Relaxed point defects in MoS2 (P63/mmc)

Each is one defect in a periodic cell, named by the atoms that it adds and removes. Nearby atoms may have rearranged, and its site needn't be the most stable one. Unless it was free, the lattice is the bulk crystal's, which may come from another functional.

Li in place of one Mo atom (LiMo17S36, charge +1), relaxed in r2SCAN+rVV10:
54
Lattice="9.5191 0 0 4.7595 8.2438 0 0 0 12.4342" pbc="T T T"
S 1.693 0.866 1.517
S 7.935 0.885 1.535
S 9.494 3.771 1.538
S 7.954 6.434 1.531
S 4.81 0.923 1.564
S 3.145 3.65 1.57
S 6.369 3.654 1.576
S 4.784 6.417 1.555
S 11.106 6.409 1.552
Mo 3.183 1.78 3.087
Mo 6.361 1.807 3.149
Li 9.567 1.864 3.097
Mo 4.759 4.574 3.108
Mo 7.947 4.639 3.101
Mo 11.068 4.615 3.129
Mo 6.403 7.307 3.116
Mo 9.537 7.339 3.109
Mo 12.68 7.345 3.065
S 3.147 3.646 4.645
S 4.762 6.429 4.64
S 1.654 0.844 4.676
S 4.756 0.919 4.661
S 7.918 0.931 4.673
S 6.369 3.678 4.662
S 9.534 3.789 4.699
S 7.961 6.423 4.686
S 11.137 6.453 4.656
S 3.184 1.837 7.775
S 6.357 1.833 7.771
S 9.53 1.838 7.773
S 4.768 4.586 7.775
S 7.944 4.585 7.773
S 11.114 4.586 7.772
S 6.354 7.332 7.774
S 9.528 7.334 7.775
S 12.703 7.336 7.774
Mo 1.6 0.927 9.326
Mo 4.775 0.926 9.327
Mo 7.947 0.927 9.325
Mo 3.185 3.673 9.325
Mo 6.361 3.672 9.322
Mo 9.533 3.675 9.325
Mo 4.772 6.424 9.328
Mo 7.944 6.421 9.325
Mo 11.121 6.424 9.325
S 3.181 1.837 10.879
S 6.358 1.838 10.877
S 9.528 1.84 10.878
S 4.769 4.585 10.875
S 7.939 4.586 10.876
S 11.115 4.588 10.876
S 6.356 7.336 10.877
S 9.527 7.333 10.876
S 12.698 7.338 10.88

Li in place of one Mo atom (LiMo37S76, charge -3), relaxed in r2SCAN+rVV10:
114
Lattice="-11.1056 -8.2438 0 1.5865 -13.7396 0 -3.173 -5.4959 12.4342" pbc="T T T"
S -4.794 -15.601 1.549
S -3.214 -12.854 1.549
S -9.529 -12.782 1.546
S -6.349 -12.825 1.545
S -7.885 -10.1 1.547
S -4.723 -10.092 1.548
S -6.296 -7.357 1.547
S -0.005 -7.268 1.548
S -7.841 -21.122 1.566
S -6.398 -18.348 1.57
S -9.527 -18.218 1.566
S -1.637 -15.603 1.551
S -7.941 -15.519 1.551
S -0.084 -12.871 1.568
S -1.545 -10.099 1.569
S -11.113 -10.023 1.569
S -3.147 -7.337 1.552
S -4.784 -4.602 1.552
S -1.596 -4.551 1.552
Mo -6.294 -20.209 3.106
Li -9.517 -20.142 3.119
Mo -4.793 -17.428 3.106
Mo -7.963 -17.337 3.107
Mo -3.217 -14.684 3.107
Mo -0.071 -14.668 3.107
Mo -9.528 -14.6 3.107
Mo -6.353 -14.643 3.107
Mo -1.636 -11.957 3.106
Mo -11.114 -11.871 3.107
Mo -7.92 -11.911 3.106
Mo -4.771 -11.921 3.106
Mo -9.45 -9.178 3.106
Mo -6.3 -9.183 3.106
Mo -3.144 -9.173 3.106
Mo 0.012 -9.084 3.107
Mo -4.735 -6.433 3.106
Mo -1.584 -6.378 3.107
Mo -3.205 -3.678 3.106
S -7.842 -21.122 4.646
S -6.397 -18.349 4.643
S -9.527 -18.219 4.648
S -0.088 -12.873 4.649
S -1.546 -10.1 4.644
S -11.113 -10.023 4.644
S -3.198 -18.342 4.661
S -4.794 -15.601 4.665
S -1.637 -15.604 4.661
S -11.111 -15.513 4.665
S -7.941 -15.52 4.663
S -3.215 -12.854 4.664
S -9.529 -12.782 4.667
S -6.349 -12.825 4.668
S -7.885 -10.099 4.665
S -4.723 -10.092 4.665
S -6.296 -7.357 4.666
S -3.148 -7.337 4.662
S -1.596 -4.551 4.661
S -11.105 -22.899 7.764
S -9.517 -20.152 7.76
S -6.343 -20.151 7.763
S -11.103 -17.402 7.761
S -7.931 -17.403 7.761
S -4.756 -17.405 7.769
S -1.584 -17.403 7.773
S -12.691 -14.653 7.771
S -9.518 -14.654 7.767
S -6.343 -14.656 7.768
S -3.169 -14.656 7.767
S -11.106 -11.906 7.769
S -7.932 -11.908 7.768
S -4.757 -11.907 7.767
S -1.584 -11.908 7.762
S -9.518 -9.159 7.763
S -6.345 -9.158 7.765
S -3.17 -9.158 7.766
S -4.757 -6.41 7.77
Mo -9.519 -23.815 9.325
Mo -11.105 -21.069 9.32
Mo -7.93 -21.068 9.32
Mo -12.69 -18.321 9.322
Mo -9.518 -18.319 9.318
Mo -6.344 -18.32 9.323
Mo -3.172 -18.321 9.33
Mo -11.105 -15.572 9.324
Mo -7.931 -15.573 9.323
Mo -4.756 -15.573 9.325
Mo -1.584 -15.571 9.328
Mo -12.69 -12.824 9.33
Mo -9.519 -12.823 9.326
Mo -6.345 -12.825 9.325
Mo -3.171 -12.824 9.324
Mo -7.933 -10.075 9.323
Mo -4.758 -10.076 9.323
Mo -6.344 -7.327 9.325
Mo -3.172 -7.327 9.326
S -11.104 -22.896 10.885
S -7.932 -22.898 10.88
S -12.689 -20.151 10.88
S -9.517 -20.151 10.876
S -6.345 -20.15 10.881
S -11.103 -17.405 10.878
S -7.932 -17.404 10.878
S -4.758 -17.404 10.887
S -1.585 -17.402 10.889
S -12.689 -14.655 10.887
S -9.517 -14.656 10.882
S -6.343 -14.656 10.882
S -3.17 -14.655 10.886
S -11.104 -11.907 10.887
S -7.931 -11.906 10.881
S -4.757 -11.907 10.88
S -6.345 -9.159 10.88
S -3.171 -9.159 10.881
S -4.759 -6.411 10.888

Li in place of one Mo atom (LiMo37S76, charge -1, atomic moments summing to 1.7 μB), relaxed in r2SCAN+rVV10:
114
Lattice="-11.1056 -8.2438 0 1.5865 -13.7396 0 -3.173 -5.4959 12.4342" pbc="T T T"
S -9.527 -18.219 1.549
S -4.789 -15.6 1.545
S -1.635 -15.599 1.549
S -0.084 -12.872 1.548
S -9.533 -12.79 1.545
S -6.35 -12.827 1.546
S -3.213 -12.849 1.549
S -7.892 -10.103 1.549
S -4.729 -10.088 1.546
S -6.3 -7.354 1.548
S -0.011 -7.274 1.549
S -7.844 -21.122 1.55
S -6.395 -18.349 1.569
S -7.939 -15.524 1.55
S -1.55 -10.098 1.569
S -11.113 -10.029 1.569
S -3.156 -7.336 1.55
S -4.783 -4.596 1.55
S -1.598 -4.556 1.551
Li -9.524 -20.152 3.118
Mo -6.306 -20.216 3.106
Mo -4.789 -17.425 3.107
Mo -7.972 -17.344 3.107
Mo -3.214 -14.68 3.106
Mo -0.072 -14.659 3.106
Mo -9.528 -14.611 3.106
Mo -6.348 -14.649 3.106
Mo -1.628 -11.962 3.108
Mo -11.116 -11.878 3.106
Mo -7.928 -11.917 3.106
Mo -4.773 -11.914 3.106
Mo -9.451 -9.17 3.106
Mo -6.307 -9.181 3.106
Mo -3.149 -9.171 3.107
Mo 0.02 -9.093 3.107
Mo -4.741 -6.425 3.106
Mo -1.592 -6.384 3.107
Mo -3.2 -3.676 3.106
S -6.395 -18.35 4.645
S -1.551 -10.098 4.646
S -11.113 -10.03 4.643
S -7.845 -21.123 4.663
S -3.196 -18.336 4.663
S -9.527 -18.216 4.668
S -4.79 -15.599 4.668
S -1.635 -15.599 4.663
S -11.116 -15.518 4.664
S -7.939 -15.524 4.663
S -3.215 -12.85 4.665
S -0.089 -12.873 4.669
S -9.533 -12.791 4.667
S -6.351 -12.827 4.666
S -7.891 -10.103 4.663
S -4.729 -10.089 4.667
S -6.301 -7.354 4.665
S -3.156 -7.336 4.664
S -1.598 -4.556 4.662
S -11.105 -22.9 7.768
S -9.517 -20.151 7.764
S -6.344 -20.151 7.767
S -11.104 -17.402 7.766
S -7.931 -17.403 7.766
S -4.758 -17.404 7.769
S -1.584 -17.403 7.772
S -12.691 -14.654 7.771
S -9.518 -14.655 7.769
S -6.344 -14.656 7.769
S -3.17 -14.656 7.769
S -11.105 -11.906 7.771
S -7.932 -11.907 7.77
S -4.758 -11.908 7.769
S -1.585 -11.907 7.767
S -9.518 -9.16 7.767
S -6.345 -9.159 7.768
S -3.17 -9.159 7.769
S -4.758 -6.411 7.77
Mo -9.519 -23.815 9.326
Mo -11.105 -21.068 9.322
Mo -7.931 -21.068 9.323
Mo -12.691 -18.32 9.325
Mo -9.518 -18.32 9.321
Mo -6.345 -18.32 9.324
Mo -3.172 -18.32 9.328
Mo -11.105 -15.572 9.325
Mo -7.931 -15.573 9.325
Mo -4.757 -15.573 9.324
Mo -1.585 -15.571 9.328
Mo -12.691 -12.824 9.328
Mo -9.519 -12.823 9.325
Mo -6.345 -12.824 9.325
Mo -3.171 -12.825 9.325
Mo -7.932 -10.076 9.325
Mo -4.759 -10.076 9.324
Mo -6.345 -7.328 9.325
Mo -3.172 -7.328 9.325
S -11.104 -22.897 10.883
S -7.932 -22.899 10.881
S -12.69 -20.152 10.88
S -9.517 -20.151 10.878
S -6.344 -20.151 10.88
S -11.103 -17.404 10.879
S -7.931 -17.404 10.879
S -4.758 -17.403 10.883
S -1.585 -17.403 10.885
S -12.69 -14.656 10.884
S -9.517 -14.655 10.881
S -6.343 -14.656 10.881
S -3.171 -14.655 10.883
S -11.104 -11.907 10.884
S -7.931 -11.907 10.881
S -4.758 -11.907 10.88
S -6.345 -9.159 10.881
S -3.172 -9.159 10.88
S -4.758 -6.412 10.884

Li in place of one Mo atom (LiMo37S76, charge -2, atomic moments summing to 0.8 μB), relaxed in r2SCAN+rVV10:
114
Lattice="-11.1056 -8.2438 0 1.5865 -13.7396 0 -3.173 -5.4959 12.4342" pbc="T T T"
S -4.799 -15.594 1.547
S -1.651 -15.603 1.545
S -9.537 -12.783 1.548
S -6.354 -12.826 1.546
S -7.88 -10.104 1.543
S -4.728 -10.085 1.548
S -6.391 -18.342 1.564
S -9.534 -18.243 1.567
S -7.948 -15.528 1.554
S -0.098 -12.882 1.553
S -3.215 -12.844 1.553
S -1.559 -10.092 1.564
S -11.116 -10.003 1.58
S -9.428 -7.39 1.556
S -6.307 -7.347 1.551
S -3.155 -7.328 1.551
S -0.011 -7.276 1.55
S -4.786 -4.595 1.553
S -1.595 -4.547 1.552
Li -9.522 -20.17 3.116
Mo -6.304 -20.186 3.107
Mo -7.97 -17.357 3.107
Mo -4.795 -17.419 3.107
Mo -3.221 -14.681 3.107
Mo -0.108 -14.652 3.107
Mo -9.534 -14.606 3.107
Mo -6.357 -14.645 3.107
Mo -11.117 -11.865 3.107
Mo -7.927 -11.913 3.107
Mo -4.777 -11.914 3.106
Mo -1.64 -11.934 3.107
Mo -9.423 -9.162 3.107
Mo -6.307 -9.179 3.107
Mo -3.148 -9.163 3.107
Mo 0.013 -9.1 3.107
Mo -4.742 -6.425 3.107
Mo -1.591 -6.378 3.107
Mo -3.204 -3.674 3.107
S -9.534 -18.244 4.649
S -11.116 -10.003 4.634
S -7.841 -21.131 4.66
S -6.39 -18.342 4.65
S -3.199 -18.335 4.661
S -4.798 -15.594 4.667
S -1.652 -15.604 4.668
S -11.117 -15.52 4.665
S -7.947 -15.529 4.66
S -0.103 -12.884 4.664
S -9.537 -12.783 4.666
S -6.354 -12.826 4.667
S -3.216 -12.845 4.661
S -7.88 -10.104 4.67
S -4.728 -10.085 4.666
S -1.559 -10.093 4.65
S -6.307 -7.347 4.663
S -3.155 -7.328 4.663
S -1.596 -4.547 4.662
S -11.106 -22.899 7.766
S -9.518 -20.151 7.762
S -6.344 -20.15 7.765
S -11.105 -17.402 7.764
S -7.932 -17.403 7.763
S -4.757 -17.404 7.769
S -1.585 -17.403 7.773
S -12.692 -14.653 7.771
S -9.519 -14.655 7.768
S -6.344 -14.655 7.769
S -3.17 -14.655 7.769
S -11.107 -11.905 7.77
S -7.932 -11.907 7.769
S -4.758 -11.907 7.768
S -1.586 -11.907 7.766
S -9.519 -9.159 7.765
S -6.345 -9.158 7.768
S -3.171 -9.158 7.768
S -4.758 -6.41 7.771
Mo -9.52 -23.814 9.325
Mo -11.106 -21.068 9.321
Mo -7.932 -21.068 9.321
Mo -12.691 -18.32 9.324
Mo -9.519 -18.32 9.32
Mo -6.345 -18.319 9.324
Mo -3.173 -18.32 9.329
Mo -11.106 -15.572 9.325
Mo -7.932 -15.572 9.324
Mo -4.758 -15.572 9.325
Mo -1.585 -15.571 9.328
Mo -12.691 -12.823 9.33
Mo -9.52 -12.823 9.325
Mo -6.345 -12.824 9.325
Mo -3.172 -12.824 9.325
Mo -7.933 -10.075 9.324
Mo -4.759 -10.076 9.325
Mo -6.345 -7.327 9.325
Mo -3.173 -7.327 9.326
S -11.105 -22.897 10.884
S -7.933 -22.898 10.88
S -12.69 -20.151 10.881
S -9.518 -20.151 10.877
S -6.346 -20.15 10.88
S -11.104 -17.404 10.879
S -7.932 -17.404 10.879
S -4.759 -17.403 10.884
S -1.585 -17.403 10.888
S -12.69 -14.655 10.885
S -9.518 -14.655 10.881
S -6.344 -14.656 10.881
S -3.171 -14.654 10.885
S -11.104 -11.906 10.885
S -7.932 -11.906 10.881
S -4.758 -11.907 10.881
S -6.346 -9.159 10.881
S -3.172 -9.158 10.882
S -4.76 -6.411 10.886

Li in place of one Mo atom (LiMo37S76, atomic moments summing to 0.8 μB), relaxed in r2SCAN+rVV10:
114
Lattice="-11.1056 -8.2438 0 1.5865 -13.7396 0 -3.173 -5.4959 12.4342" pbc="T T T"
S -4.788 -15.596 1.549
S -0.102 -12.891 1.536
S -9.534 -12.799 1.549
S -9.43 -7.39 1.545
S -9.531 -18.254 1.551
S -6.377 -18.346 1.567
S -1.641 -15.606 1.551
S -7.94 -15.542 1.556
S -6.352 -12.831 1.551
S -3.213 -12.845 1.557
S -7.888 -10.107 1.553
S -4.733 -10.083 1.552
S -1.563 -10.1 1.57
S -11.111 -10.018 1.577
S -6.308 -7.347 1.558
S -3.157 -7.332 1.553
S -0.011 -7.288 1.556
S -4.778 -4.595 1.555
S -1.592 -4.559 1.556
Li -9.532 -20.188 3.104
Mo -6.309 -20.189 3.113
Mo -7.97 -17.371 3.113
Mo -4.786 -17.421 3.112
Mo -6.349 -14.654 3.111
Mo -3.212 -14.681 3.111
Mo -0.093 -14.65 3.105
Mo -9.528 -14.622 3.111
Mo -11.111 -11.875 3.11
Mo -7.932 -11.923 3.111
Mo -4.775 -11.912 3.111
Mo -1.631 -11.944 3.116
Mo -9.434 -9.153 3.111
Mo -6.313 -9.179 3.112
Mo -3.149 -9.164 3.113
Mo 0.029 -9.116 3.112
Mo -4.741 -6.423 3.112
Mo -1.594 -6.39 3.112
Mo -3.194 -3.677 3.112
S -11.114 -10.017 4.64
S -7.847 -21.133 4.678
S -9.527 -18.256 4.671
S -6.377 -18.345 4.658
S -3.191 -18.334 4.669
S -4.788 -15.595 4.674
S -1.638 -15.602 4.67
S -11.116 -15.533 4.668
S -7.939 -15.541 4.667
S -0.103 -12.886 4.682
S -9.534 -12.798 4.673
S -6.353 -12.832 4.671
S -3.215 -12.847 4.666
S -7.889 -10.108 4.668
S -4.733 -10.084 4.672
S -1.563 -10.099 4.657
S -6.308 -7.347 4.667
S -3.157 -7.332 4.672
S -1.591 -4.557 4.668
S -11.105 -22.9 7.771
S -9.518 -20.152 7.768
S -6.344 -20.151 7.77
S -11.104 -17.403 7.769
S -7.931 -17.403 7.769
S -4.758 -17.405 7.771
S -1.585 -17.403 7.773
S -12.691 -14.654 7.772
S -9.517 -14.656 7.772
S -6.344 -14.656 7.772
S -3.17 -14.655 7.772
S -11.105 -11.906 7.772
S -7.931 -11.907 7.772
S -4.758 -11.908 7.772
S -1.586 -11.907 7.771
S -9.517 -9.16 7.77
S -6.345 -9.16 7.771
S -3.17 -9.16 7.772
S -4.758 -6.411 7.772
Mo -9.519 -23.816 9.327
Mo -11.105 -21.068 9.325
Mo -7.932 -21.068 9.325
Mo -12.691 -18.32 9.327
Mo -9.518 -18.32 9.325
Mo -6.345 -18.32 9.326
Mo -3.172 -18.321 9.328
Mo -11.105 -15.573 9.326
Mo -7.931 -15.573 9.327
Mo -4.758 -15.573 9.326
Mo -1.586 -15.572 9.329
Mo -12.691 -12.824 9.329
Mo -9.518 -12.824 9.326
Mo -6.345 -12.824 9.328
Mo -3.172 -12.825 9.328
Mo -7.932 -10.076 9.328
Mo -4.759 -10.076 9.327
Mo -6.345 -7.328 9.326
Mo -3.172 -7.328 9.326
S -11.104 -22.898 10.884
S -7.932 -22.899 10.882
S -12.69 -20.152 10.882
S -9.518 -20.152 10.88
S -6.345 -20.151 10.881
S -11.103 -17.404 10.881
S -7.931 -17.404 10.882
S -4.758 -17.403 10.883
S -1.585 -17.404 10.885
S -12.69 -14.656 10.883
S -9.518 -14.655 10.881
S -6.343 -14.656 10.882
S -3.171 -14.655 10.884
S -11.104 -11.907 10.884
S -7.931 -11.907 10.883
S -4.758 -11.907 10.883
S -6.345 -9.159 10.882
S -3.172 -9.158 10.882
S -4.759 -6.412 10.884

Li in place of one Mo atom (LiMo17S36, charge +1), relaxed in HSE06:
54
Lattice="9.5191 0 0 4.7595 8.2438 0 0 0 12.4342" pbc="T T T"
S 1.7 0.861 1.544
S 4.807 0.916 1.582
S 7.919 0.874 1.56
S 3.143 3.648 1.591
S 6.37 3.652 1.598
S 9.493 3.78 1.564
S 4.784 6.416 1.575
S 7.955 6.435 1.55
S 11.099 6.412 1.57
Mo 3.191 1.776 3.088
Mo 6.352 1.801 3.149
Li 9.562 1.86 3.098
Mo 4.756 4.571 3.108
Mo 7.944 4.643 3.101
Mo 11.07 4.624 3.128
Mo 6.404 7.303 3.116
Mo 9.533 7.336 3.109
Mo 12.672 7.34 3.065
S 4.756 0.911 4.643
S 7.901 0.921 4.649
S 3.145 3.644 4.625
S 6.369 3.677 4.641
S 4.761 6.429 4.618
S 11.131 6.455 4.637
S 1.662 0.839 4.65
S 9.534 3.798 4.672
S 7.962 6.423 4.667
S 3.187 1.838 7.798
S 6.359 1.835 7.794
S 9.531 1.839 7.796
S 4.77 4.587 7.797
S 7.945 4.587 7.795
S 11.116 4.587 7.795
S 6.357 7.333 7.796
S 9.53 7.336 7.797
S 12.705 7.337 7.796
Mo 1.603 0.927 9.325
Mo 4.777 0.928 9.327
Mo 7.949 0.928 9.325
Mo 3.188 3.675 9.325
Mo 6.363 3.674 9.322
Mo 9.535 3.676 9.325
Mo 4.775 6.425 9.328
Mo 7.947 6.423 9.325
Mo 11.123 6.424 9.325
S 3.183 1.839 10.856
S 6.36 1.84 10.854
S 9.531 1.841 10.854
S 4.771 4.587 10.853
S 7.942 4.588 10.854
S 11.117 4.59 10.853
S 6.358 7.337 10.855
S 9.53 7.335 10.854
S 12.701 7.339 10.856

Li in place of one Mo atom (LiMo17S36, atomic moments summing to 0.9 μB), relaxed in HSE06:
54
Lattice="9.5191 0 0 4.7595 8.2438 0 0 0 12.4342" pbc="T T T"
S 1.658 0.848 1.547
S 7.85 0.86 1.537
S 7.945 6.41 1.548
S 4.755 0.906 1.575
S 6.353 3.648 1.581
S 3.161 3.656 1.577
S 9.499 3.734 1.554
S 4.758 6.446 1.581
S 11.087 6.402 1.563
Mo 3.172 1.802 3.096
Mo 6.32 1.798 3.104
Li 9.507 1.803 3.087
Mo 4.754 4.587 3.096
Mo 7.964 4.609 3.097
Mo 11.067 4.59 3.098
Mo 6.413 7.338 3.096
Mo 9.514 7.316 3.096
Mo 12.629 7.335 3.087
S 1.654 0.844 4.646
S 4.748 0.904 4.621
S 7.852 0.869 4.65
S 3.161 3.657 4.616
S 6.353 3.652 4.617
S 9.505 3.732 4.636
S 4.754 6.449 4.605
S 7.946 6.408 4.646
S 11.094 6.408 4.627
S 3.179 1.835 7.779
S 6.351 1.835 7.778
S 9.525 1.836 7.778
S 4.764 4.584 7.779
S 7.939 4.584 7.777
S 11.11 4.583 7.777
S 6.352 7.332 7.779
S 9.524 7.332 7.779
S 12.698 7.333 7.777
Mo 1.596 0.923 9.31
Mo 4.769 0.924 9.31
Mo 7.941 0.924 9.309
Mo 3.181 3.671 9.309
Mo 6.355 3.671 9.308
Mo 9.528 3.672 9.309
Mo 4.768 6.421 9.31
Mo 7.94 6.419 9.309
Mo 11.115 6.419 9.309
S 3.178 1.836 10.842
S 6.352 1.837 10.841
S 9.524 1.836 10.841
S 4.765 4.584 10.839
S 7.938 4.584 10.84
S 11.111 4.585 10.84
S 6.352 7.333 10.841
S 9.525 7.331 10.84
S 12.696 7.333 10.841

Li in place of one Mo atom (LiMo17S36, charge -1, atomic moments summing to 1.7 μB), relaxed in HSE06:
54
Lattice="9.5191 0 0 4.7595 8.2438 0 0 0 12.4342" pbc="T T T"
S 1.661 0.855 1.561
S 4.767 0.907 1.575
S 7.882 0.881 1.562
S 3.141 3.646 1.591
S 6.359 3.649 1.589
S 9.507 3.767 1.567
S 4.754 6.424 1.586
S 7.943 6.421 1.557
S 11.098 6.425 1.568
Mo 3.181 1.774 3.102
Mo 6.329 1.796 3.106
Li 9.526 1.841 3.117
Mo 4.748 4.569 3.103
Mo 7.946 4.629 3.105
Mo 11.061 4.623 3.104
Mo 6.391 7.309 3.103
Mo 9.519 7.327 3.103
Mo 12.652 7.322 3.102
S 1.661 0.853 4.644
S 4.764 0.906 4.632
S 3.141 3.645 4.616
S 6.358 3.65 4.621
S 9.508 3.77 4.645
S 4.753 6.425 4.619
S 7.944 6.421 4.65
S 11.099 6.426 4.638
S 7.877 0.88 4.651
S 3.177 1.835 7.79
S 6.35 1.835 7.79
S 9.523 1.836 7.79
S 4.762 4.584 7.791
S 7.936 4.584 7.79
S 11.109 4.584 7.789
S 6.349 7.332 7.791
S 9.523 7.332 7.791
S 12.696 7.333 7.79
Mo 1.594 0.923 9.323
Mo 4.767 0.924 9.323
Mo 7.939 0.923 9.323
Mo 3.179 3.67 9.323
Mo 6.353 3.67 9.323
Mo 9.526 3.671 9.322
Mo 4.766 6.42 9.323
Mo 7.938 6.418 9.323
Mo 11.114 6.419 9.323
S 3.176 1.835 10.856
S 6.351 1.835 10.856
S 9.523 1.836 10.856
S 4.763 4.583 10.854
S 7.936 4.583 10.854
S 11.109 4.584 10.855
S 6.35 7.332 10.856
S 9.524 7.332 10.854
S 12.695 7.333 10.856

Li in place of one Mo atom (LiMo17S36, charge -2, atomic moments summing to 0.8 μB), loosely relaxed in HSE06:
54
Lattice="9.5191 0 0 4.7595 8.2438 0 0 0 12.4342" pbc="T T T"
S 1.668 0.843 1.559
S 4.764 0.916 1.581
S 7.878 0.878 1.572
S 3.146 3.657 1.587
S 6.342 3.662 1.582
S 9.507 3.734 1.579
S 7.956 6.408 1.555
S 11.086 6.419 1.557
S 4.756 6.453 1.595
Mo 3.188 1.803 3.102
Mo 6.322 1.824 3.105
Li 9.544 1.82 3.115
Mo 4.742 4.585 3.104
Mo 7.931 4.611 3.104
Mo 11.059 4.622 3.103
Mo 6.418 7.304 3.104
Mo 9.516 7.316 3.103
Mo 12.622 7.321 3.104
S 1.671 0.84 4.65
S 4.763 0.915 4.626
S 7.874 0.875 4.641
S 3.146 3.657 4.619
S 6.341 3.662 4.627
S 9.508 3.734 4.63
S 11.086 6.417 4.649
S 4.756 6.453 4.613
S 7.957 6.408 4.653
S 3.177 1.836 7.788
S 6.351 1.835 7.787
S 9.524 1.836 7.788
S 4.764 4.585 7.79
S 7.938 4.583 7.788
S 11.109 4.583 7.787
S 6.35 7.332 7.789
S 9.524 7.333 7.79
S 12.696 7.334 7.787
Mo 1.595 0.922 9.323
Mo 4.767 0.925 9.323
Mo 7.94 0.923 9.323
Mo 3.179 3.67 9.323
Mo 6.354 3.67 9.323
Mo 9.527 3.671 9.323
Mo 4.767 6.421 9.323
Mo 7.939 6.418 9.323
Mo 11.115 6.418 9.322
S 3.177 1.835 10.858
S 6.352 1.835 10.858
S 9.524 1.835 10.857
S 4.764 4.584 10.856
S 7.938 4.583 10.856
S 11.11 4.583 10.857
S 6.351 7.333 10.858
S 9.525 7.332 10.856
S 12.695 7.334 10.858
